Relaxed structures from a DFT study of interstitial O at the coincidence interface of B20 CoSi(001) with Ti(0001)

They can include metastable forms and reference structures, such as a clean host or a free molecule. Learned potentials proposed many of the starting structures, and made any amorphous part.

A slab (Co72OSi72Ti60, net moment 20.6 μB), relaxed in r2SCAN with the first 39 atoms held:
205
Lattice="8.7644 0 0 -4.3822 13.1466 0 0 0 33.56" pbc="T T F"
Ti 4.428 11.947 12.849
Ti 0.111 4.222 12.916
Ti 4.551 6.603 12.919
Ti 4.497 1.356 13.08
Ti 0.084 9.249 13.068
Ti 2.911 4.484 13.382
Ti -1.334 6.698 13.352
Ti -2.708 9.281 13.414
Ti 7.466 1.507 13.534
Ti 1.796 1.921 13.504
Ti 6.134 4.07 13.548
Ti 3.014 9.566 13.54
Ti 1.827 7.018 13.574
Ti 1.752 12.111 13.559
Ti -1.797 12.254 13.624
Si -0.18 3.221 15.232
Si 4.22 3.202 15.201
Co 0.727 5.451 15.152
Co 5.112 5.558 15.16
Si 4.209 7.787 15.181
Co 0.829 9.996 15.248
Co 0.681 0.978 15.3
Co 5.21 1.097 15.277
Si -0.12 7.792 15.267
Co 5.079 10.062 15.31
Si 4.046 12.08 15.295
Si -0.081 12.095 15.434
Si 2.914 1.052 15.899
Si -1.48 5.448 15.858
Si 2.891 5.506 15.888
Si -1.456 9.915 15.897
Co 2.01 3.299 16.046
Co -2.36 7.752 16.024
Co 6.377 3.297 16.123
Co 2.012 7.764 16.122
Si 7.277 1.048 16.164
Si 2.903 9.891 16.159
Co -2.349 12.098 16.213
Co 1.991 12.1 16.318
Ti 5.705 0.489 6.544
Ti 1.333 3.101 6.511
Ti 0.04 5.629 6.519
Ti 5.709 5.731 6.499
Ti 4.401 8.274 6.532
Ti 1.311 8.391 6.521
Ti -3.073 11.03 6.546
Ti 0.015 0.373 6.559
Ti 4.418 2.982 6.55
Ti -0.004 10.909 6.574
Ti 2.994 0.574 6.847
Ti 7.379 3.211 6.824
Ti 2.995 5.84 6.834
Ti -1.397 8.485 6.839
Ti 2.964 11.114 6.87
Ti 2.921 3.812 8.639
Ti -1.468 6.447 8.614
Ti 7.282 1.19 8.663
Ti 1.274 1.52 8.723
Ti 5.654 4.147 8.717
Ti 1.262 6.803 8.694
Ti 2.906 9.075 8.66
Ti -3.118 9.431 8.712
Ti -1.492 11.726 8.709
Ti 1.231 12.06 8.757
Ti 4.551 1.541 9.046
Ti 0.185 4.184 8.987
Ti 4.594 6.809 8.978
Ti 0.168 9.467 9.047
Ti 4.541 12.066 9.053
Ti 2.835 5.693 10.829
Ti 7.203 3.01 10.929
Ti -1.583 8.262 10.909
Ti 2.742 10.91 10.915
Ti 2.798 0.409 11.008
Ti 6.25 0.414 11.147
Ti 1.844 3.098 11.075
Ti 6.257 5.614 11.08
Ti 0.199 6.151 11.115
Ti 1.826 8.333 11.124
Ti -2.557 10.914 11.139
Ti 0.166 0.892 11.168
Ti 4.496 3.49 11.217
Ti 4.47 8.741 11.163
Ti 0.086 11.411 11.272
Co 4.208 6.795 17.34
Co -0.154 2.401 17.425
Co 4.192 2.366 17.384
Si 0.703 4.636 17.39
Si 5.064 4.642 17.401
Co -0.188 6.769 17.355
Si 5.096 9.033 17.445
Si 0.698 0.237 17.53
Si 5.061 0.257 17.549
Si 0.688 9.016 17.477
Co -0.199 11.127 17.488
Co 4.214 11.191 17.508
Si 2.067 2.446 18.24
Si 2.067 6.809 18.227
Si 6.437 6.814 18.188
Si 6.438 2.445 18.281
Co -1.436 4.573 18.285
Co 2.941 4.586 18.274
Co -1.45 8.947 18.325
Co 2.948 8.951 18.348
Si -2.322 11.181 18.32
Co 2.943 0.196 18.366
Co 7.322 0.207 18.408
Si 2.071 11.191 18.373
Co 0.752 1.14 19.632
Co 5.11 1.138 19.64
Si -0.128 3.276 19.649
Si 4.243 3.276 19.639
Co 0.737 5.499 19.564
Co 5.123 5.505 19.559
Si -0.135 7.624 19.635
Si 4.261 7.631 19.639
Co 0.736 9.86 19.634
Co 5.121 9.864 19.633
Si -0.135 12.021 19.703
Si 4.261 12.028 19.711
Si -1.501 5.456 20.438
Si 2.883 5.457 20.438
Si 2.877 1.079 20.496
Si 7.259 1.083 20.508
Co 2.017 3.323 20.511
Co 6.389 3.321 20.516
Co -2.372 7.679 20.507
Co 2.008 7.678 20.509
Si -1.499 9.816 20.481
Si 2.886 9.815 20.502
Co -2.365 12.073 20.552
Co 2.007 12.075 20.565
Co -0.181 2.403 21.803
Co 4.195 2.403 21.805
Si 0.69 4.638 21.834
Si 5.066 4.639 21.831
Co -0.187 6.766 21.794
Co 4.191 6.771 21.793
Co -0.192 11.143 21.821
Co 4.198 11.147 21.825
Si 0.694 0.255 21.869
Si 5.066 0.252 21.876
Si 0.689 8.996 21.855
Si 5.072 8.999 21.864
Co 2.933 0.201 22.741
Co 7.316 0.209 22.737
Si 2.059 2.45 22.664
Si 6.438 2.449 22.664
Co -1.45 4.588 22.705
Co 2.926 4.587 22.704
Si 2.056 6.824 22.664
Si 6.44 6.82 22.651
Co -1.45 8.961 22.721
Co 2.92 8.951 22.748
Si -2.318 11.199 22.683
Si 2.063 11.207 22.685
Co 0.757 1.142 24.001
Co 5.128 1.132 24.005
Co 0.758 5.516 23.988
Co 5.116 5.51 23.975
Co 0.754 9.893 23.98
Co 5.136 9.892 24.006
Si -0.141 3.276 24.062
Si 4.237 3.272 24.063
Si -0.135 7.653 24.073
Si 4.228 7.65 24.078
Si -0.144 12.017 24.107
Si 4.252 12.037 24.069
Si 2.877 1.066 24.891
Si 7.258 1.077 24.882
Co 1.994 3.307 24.897
Co 6.368 3.292 24.881
Si -1.531 5.437 24.858
Si 2.885 5.447 24.859
Co -2.396 7.668 24.872
Si -1.486 9.823 24.888
Si 2.862 9.85 24.904
Co -2.374 12.052 24.899
Co 1.99 12.067 24.901
Co 1.969 7.711 24.981
Co -0.193 6.699 26.134
Co -0.141 2.372 26.164
Co 4.233 2.366 26.169
Co 4.2 6.753 26.167
Co -0.094 11.056 26.246
Co 4.261 11.154 26.164
Si 0.742 0.232 26.428
Si 5.092 4.611 26.42
Si 5.125 8.993 26.366
Si 5.123 0.216 26.465
Si 0.71 4.588 26.45
Si 0.73 8.842 26.734
Co 2.928 0.149 27.012
Co 7.32 0.196 27.005
Si 6.474 2.373 27.047
Co -1.489 4.533 26.99
Co 2.907 4.537 27.025
Si 6.435 6.733 27.034
Co -1.491 8.897 26.995
Si 2.095 2.364 27.056
Si 2.069 6.676 27.082
Co 3.022 9.031 27.062
Si -2.271 11.12 27.056
Si 2.139 11.203 27.07
O 1.635 8.014 28.084

A slab (Co72OSi72Ti60, net moment 19.9 μB), relaxed in r2SCAN with the first 39 atoms held:
205
Lattice="8.7644 0 0 -4.3822 13.1466 0 0 0 33.56" pbc="T T F"
Ti 4.428 11.947 12.849
Ti 0.111 4.222 12.916
Ti 4.551 6.603 12.919
Ti 4.497 1.356 13.08
Ti 0.084 9.249 13.068
Ti 2.911 4.484 13.382
Ti -1.334 6.698 13.352
Ti -2.708 9.281 13.414
Ti 7.466 1.507 13.534
Ti 1.796 1.921 13.504
Ti 6.134 4.07 13.548
Ti 3.014 9.566 13.54
Ti 1.827 7.018 13.574
Ti 1.752 12.111 13.559
Ti -1.797 12.254 13.624
Si -0.18 3.221 15.232
Si 4.22 3.202 15.201
Co 0.727 5.451 15.152
Co 5.112 5.558 15.16
Si 4.209 7.787 15.181
Co 0.829 9.996 15.248
Co 0.681 0.978 15.3
Co 5.21 1.097 15.277
Si -0.12 7.792 15.267
Co 5.079 10.062 15.31
Si 4.046 12.08 15.295
Si -0.081 12.095 15.434
Si 2.914 1.052 15.899
Si -1.48 5.448 15.858
Si 2.891 5.506 15.888
Si -1.456 9.915 15.897
Co 2.01 3.299 16.046
Co -2.36 7.752 16.024
Co 6.377 3.297 16.123
Co 2.012 7.764 16.122
Si 7.277 1.048 16.164
Si 2.903 9.891 16.159
Co -2.349 12.098 16.213
Co 1.991 12.1 16.318
O 5.842 3.983 5.782
Ti 5.709 5.787 6.399
Ti 0.022 0.36 6.545
Ti 4.373 2.965 6.452
Ti 1.328 3.08 6.459
Ti 0.101 5.648 6.55
Ti 4.402 8.295 6.526
Ti 1.336 8.408 6.534
Ti -3.055 11.032 6.542
Ti 5.678 0.434 6.563
Ti -0.004 10.899 6.58
Ti 7.402 3.222 6.738
Ti 2.986 0.545 6.837
Ti -1.377 8.467 6.849
Ti 2.971 5.871 6.896
Ti 2.974 11.096 6.872
Ti 7.292 1.205 8.641
Ti 2.921 3.797 8.631
Ti -1.479 6.418 8.607
Ti 1.281 1.531 8.707
Ti 1.244 6.826 8.721
Ti 2.92 9.072 8.673
Ti -3.103 9.433 8.709
Ti -1.481 11.731 8.718
Ti 5.655 4.155 8.792
Ti 1.244 12.061 8.764
Ti 4.558 1.556 9.027
Ti 0.198 4.188 8.981
Ti 4.61 6.813 8.972
Ti 4.548 12.07 9.045
Ti 0.177 9.476 9.062
Ti 2.843 5.688 10.818
Ti 7.204 3.012 10.919
Ti -1.576 8.258 10.899
Ti 2.749 10.914 10.916
Ti 2.801 0.417 11.008
Ti 6.248 0.42 11.141
Ti 1.834 3.098 11.068
Ti 6.251 5.608 11.077
Ti 0.203 6.151 11.126
Ti 1.834 8.336 11.134
Ti -2.555 10.917 11.137
Ti 0.164 0.889 11.16
Ti 4.496 3.484 11.214
Ti 4.478 8.74 11.165
Ti 0.089 11.415 11.277
Co 4.208 6.795 17.34
Co -0.154 2.401 17.425
Co 4.192 2.366 17.384
Si 0.703 4.636 17.39
Si 5.064 4.641 17.401
Co -0.188 6.769 17.355
Si 5.096 9.033 17.445
Si 0.698 0.237 17.53
Si 5.06 0.257 17.549
Si 0.688 9.016 17.477
Co -0.199 11.127 17.488
Co 4.214 11.191 17.508
Si 2.067 2.446 18.24
Si 2.067 6.809 18.227
Si 6.438 6.813 18.188
Si 6.438 2.445 18.282
Co -1.435 4.572 18.285
Co 2.941 4.585 18.273
Co -1.449 8.947 18.324
Co 2.948 8.951 18.348
Si -2.322 11.182 18.319
Co 2.942 0.196 18.366
Co 7.321 0.207 18.408
Si 2.07 11.191 18.373
Co 0.751 1.141 19.632
Co 5.109 1.138 19.64
Si 4.243 3.276 19.64
Co 0.738 5.498 19.564
Co 5.125 5.504 19.559
Si -0.134 7.624 19.634
Si 4.263 7.63 19.637
Co 0.734 9.861 19.634
Co 5.122 9.864 19.631
Si -0.128 3.276 19.65
Si -0.136 12.021 19.704
Si 4.26 12.028 19.71
Si -1.5 5.454 20.439
Si 2.885 5.455 20.438
Si 2.876 1.08 20.496
Si 7.259 1.083 20.508
Co 2.017 3.323 20.513
Co 6.39 3.32 20.516
Co -2.37 7.678 20.507
Co 2.008 7.678 20.508
Si -1.499 9.816 20.483
Si 2.886 9.816 20.498
Co -2.368 12.072 20.552
Co 2.007 12.074 20.566
Co -0.182 2.403 21.804
Co 4.195 2.404 21.805
Si 0.69 4.637 21.837
Si 5.07 4.637 21.837
Co -0.185 6.764 21.791
Co 4.199 6.764 21.789
Co -0.188 11.143 21.825
Co 4.197 11.147 21.826
Si 0.69 0.255 21.87
Si 5.066 0.255 21.874
Si 0.691 8.998 21.859
Si 5.076 8.999 21.858
Co 2.928 0.206 22.736
Co 7.312 0.206 22.737
Si 2.057 2.449 22.665
Si 6.439 2.45 22.667
Co -1.451 4.587 22.711
Co 2.931 4.587 22.712
Si 2.062 6.817 22.654
Si 6.443 6.817 22.654
Co -1.453 8.959 22.727
Co 2.929 8.958 22.728
Si -2.322 11.201 22.682
Si 2.061 11.2 22.686
Co 0.749 1.135 24.005
Co 5.13 1.135 24.005
Co 0.747 5.511 23.989
Co 5.129 5.511 23.989
Co 0.747 9.888 24.005
Co 5.13 9.889 24.004
Si -0.143 3.273 24.067
Si 4.239 3.273 24.067
Si -0.142 7.644 24.064
Si 4.241 7.644 24.064
Si -0.143 12.032 24.079
Si 4.241 12.032 24.079
Si 2.872 1.067 24.889
Si 7.255 1.067 24.89
Co 1.992 3.296 24.891
Co 6.374 3.296 24.891
Si -1.509 5.447 24.876
Si 2.873 5.447 24.876
Co -2.39 7.671 24.889
Co 1.992 7.672 24.889
Si -1.508 9.826 24.888
Si 2.875 9.825 24.888
Co -2.39 12.056 24.901
Co 1.992 12.056 24.901
Co -0.149 2.364 26.171
Co 4.233 2.364 26.171
Co -0.148 6.74 26.166
Co 4.234 6.741 26.166
Co -0.148 11.123 26.178
Co 4.234 11.123 26.177
Si 0.722 0.216 26.438
Si 5.104 0.216 26.438
Si 0.723 4.598 26.432
Si 5.105 4.598 26.431
Si 0.724 8.974 26.435
Si 5.106 8.975 26.434
Co 2.91 0.155 27.013
Co 7.292 0.155 27.013
Co -1.471 4.538 27.005
Co 2.911 4.538 27.005
Co -1.47 8.915 27.01
Co 2.912 8.915 27.01
Si 2.091 2.366 27.055
Si 6.473 2.366 27.055
Si 2.092 6.743 27.051
Si 6.474 6.743 27.051
Si -2.29 11.124 27.061
Si 2.093 11.124 27.061

A slab (Co72OSi72Ti60, net moment 20.6 μB), relaxed in r2SCAN with the first 39 atoms held:
205
Lattice="8.7644 0 0 -4.3822 13.1466 0 0 0 33.56" pbc="T T F"
Ti 4.428 11.947 12.849
Ti 0.111 4.222 12.916
Ti 4.551 6.603 12.919
Ti 4.497 1.356 13.08
Ti 0.084 9.249 13.068
Ti 2.911 4.484 13.382
Ti -1.334 6.698 13.352
Ti -2.708 9.281 13.414
Ti 7.466 1.507 13.534
Ti 1.796 1.921 13.504
Ti 6.134 4.07 13.548
Ti 3.014 9.566 13.54
Ti 1.827 7.018 13.574
Ti 1.752 12.111 13.559
Ti -1.797 12.254 13.624
Si -0.18 3.221 15.232
Si 4.22 3.202 15.201
Co 0.727 5.451 15.152
Co 5.112 5.558 15.16
Si 4.209 7.787 15.181
Co 0.829 9.996 15.248
Co 0.681 0.978 15.3
Co 5.21 1.097 15.277
Si -0.12 7.792 15.267
Co 5.079 10.062 15.31
Si 4.046 12.08 15.295
Si -0.081 12.095 15.434
Si 2.914 1.052 15.899
Si -1.48 5.448 15.858
Si 2.891 5.506 15.888
Si -1.456 9.915 15.897
Co 2.01 3.299 16.046
Co -2.36 7.752 16.024
Co 6.377 3.297 16.123
Co 2.012 7.764 16.122
Si 7.277 1.048 16.164
Si 2.903 9.891 16.159
Co -2.349 12.098 16.213
Co 1.991 12.1 16.318
Ti 5.705 0.49 6.544
Ti 4.418 2.983 6.55
Ti 1.332 3.101 6.511
Ti 0.041 5.629 6.519
Ti 5.709 5.731 6.498
Ti 4.401 8.275 6.533
Ti 1.311 8.39 6.522
Ti -3.073 11.03 6.547
Ti 0.015 0.373 6.56
Ti -0.004 10.91 6.575
Ti 2.995 0.576 6.846
Ti 7.379 3.212 6.824
Ti 2.995 5.841 6.834
Ti -1.396 8.485 6.838
Ti 2.964 11.115 6.869
Ti 2.92 3.812 8.639
Ti -1.468 6.447 8.614
Ti 7.283 1.192 8.663
Ti 1.274 1.52 8.723
Ti 5.653 4.148 8.717
Ti 1.263 6.803 8.694
Ti 2.906 9.077 8.659
Ti -3.116 9.431 8.712
Ti -1.492 11.727 8.71
Ti 1.231 12.061 8.757
Ti 4.552 1.542 9.046
Ti 0.185 4.184 8.987
Ti 4.594 6.811 8.979
Ti 0.169 9.467 9.048
Ti 4.541 12.065 9.053
Ti 2.835 5.693 10.829
Ti 7.203 3.01 10.93
Ti -1.583 8.262 10.909
Ti 2.741 10.909 10.917
Ti 2.798 0.409 11.008
Ti 6.25 0.414 11.146
Ti 1.844 3.098 11.075
Ti 6.257 5.614 11.08
Ti 0.199 6.151 11.115
Ti 1.826 8.332 11.123
Ti -2.558 10.915 11.138
Ti 0.166 0.893 11.167
Ti 4.496 3.491 11.217
Ti 4.47 8.742 11.162
Ti 0.086 11.411 11.272
Co 4.208 6.796 17.339
Co -0.154 2.4 17.425
Co 4.192 2.366 17.384
Si 0.703 4.635 17.389
Si 5.064 4.641 17.4
Co -0.188 6.769 17.355
Si 5.096 9.034 17.445
Si 0.698 0.237 17.531
Si 5.06 0.257 17.55
Si 0.688 9.017 17.477
Co -0.199 11.127 17.488
Co 4.214 11.191 17.509
Si 2.066 2.445 18.241
Si 2.068 6.809 18.226
Si 6.438 6.813 18.187
Si 6.437 2.444 18.281
Co -1.436 4.572 18.284
Co 2.941 4.584 18.272
Co -1.449 8.948 18.324
Co 2.948 8.953 18.348
Si -2.322 11.183 18.32
Co 2.942 0.196 18.368
Co 7.322 0.207 18.409
Si 2.07 11.192 18.374
Co 0.751 1.14 19.635
Co 5.108 1.136 19.641
Si -0.129 3.275 19.65
Si 4.242 3.275 19.639
Co 0.738 5.498 19.562
Co 5.124 5.503 19.557
Si -0.134 7.625 19.632
Si 4.264 7.631 19.635
Co 0.735 9.862 19.635
Co 5.122 9.866 19.632
Si -0.137 12.021 19.706
Si 4.261 12.029 19.713
Si -1.502 5.454 20.435
Si 2.885 5.454 20.435
Si 2.874 1.077 20.499
Si 7.258 1.082 20.51
Co 2.016 3.322 20.513
Co 6.388 3.318 20.514
Co -2.371 7.679 20.504
Co 2.01 7.679 20.505
Si -1.499 9.818 20.484
Si 2.889 9.818 20.499
Co -2.367 12.073 20.557
Co 2.007 12.074 20.566
Co -0.182 2.401 21.805
Co 4.191 2.401 21.804
Si 0.69 4.638 21.832
Si 5.067 4.635 21.832
Co -0.185 6.765 21.786
Co 4.198 6.765 21.785
Co -0.19 11.145 21.828
Co 4.202 11.149 21.83
Si 0.692 0.254 21.878
Si 5.064 0.253 21.876
Si 0.693 8.998 21.856
Si 5.079 9.003 21.86
Si 2.063 6.818 22.649
Si 6.444 6.817 22.647
Co 7.314 0.208 22.737
Si 2.057 2.447 22.669
Si 6.433 2.45 22.664
Co -1.454 4.588 22.701
Co 2.93 4.586 22.709
Co -1.453 8.959 22.724
Co 2.934 8.96 22.729
Si -2.322 11.204 22.696
Si 2.066 11.201 22.684
Co 2.924 0.2 22.754
Co 0.763 1.135 24.018
Co 5.123 1.133 24.007
Si -0.141 3.281 24.05
Co 0.752 5.51 23.983
Co 5.124 5.514 23.976
Co 0.761 9.882 23.996
Co 5.135 9.893 24.017
Si 4.226 3.268 24.066
Si -0.137 7.641 24.056
Si 4.244 7.646 24.061
Si -0.139 12.023 24.078
Si 4.247 12.034 24.09
Si 2.88 1.045 24.926
Si 7.242 1.073 24.882
Co 1.995 3.293 24.903
Co 6.346 3.31 24.876
Si -1.511 5.442 24.865
Si 2.874 5.45 24.872
Co -2.388 7.662 24.879
Co 2.001 7.674 24.88
Si -1.504 9.812 24.882
Si 2.892 9.832 24.896
Co 2.005 12.048 24.896
Co -2.403 12.07 24.95
Co -0.191 2.397 26.109
Co 4.202 2.368 26.183
Co -0.143 6.735 26.152
Co 4.235 6.741 26.162
Co -0.134 11.086 26.15
Co 4.26 11.142 26.217
Si 5.122 0.222 26.389
Si 0.723 4.608 26.436
Si 5.103 4.597 26.436
Si 0.74 8.957 26.429
Si 5.115 8.961 26.437
Si 0.683 0.26 26.548
Co 7.263 0.153 27.014
Si 6.457 2.378 27.047
Co -1.473 4.536 26.99
Co 2.921 4.578 27.027
Si 6.476 6.726 27.043
Si 2.086 6.758 27.044
Co -1.453 8.874 26.993
Co 2.925 8.918 27.011
Co 3.037 0.002 27.069
Si 2.077 2.508 27.11
Si -2.266 11.033 27.071
Si 2.089 11.115 27.055
O 1.609 1.046 27.894
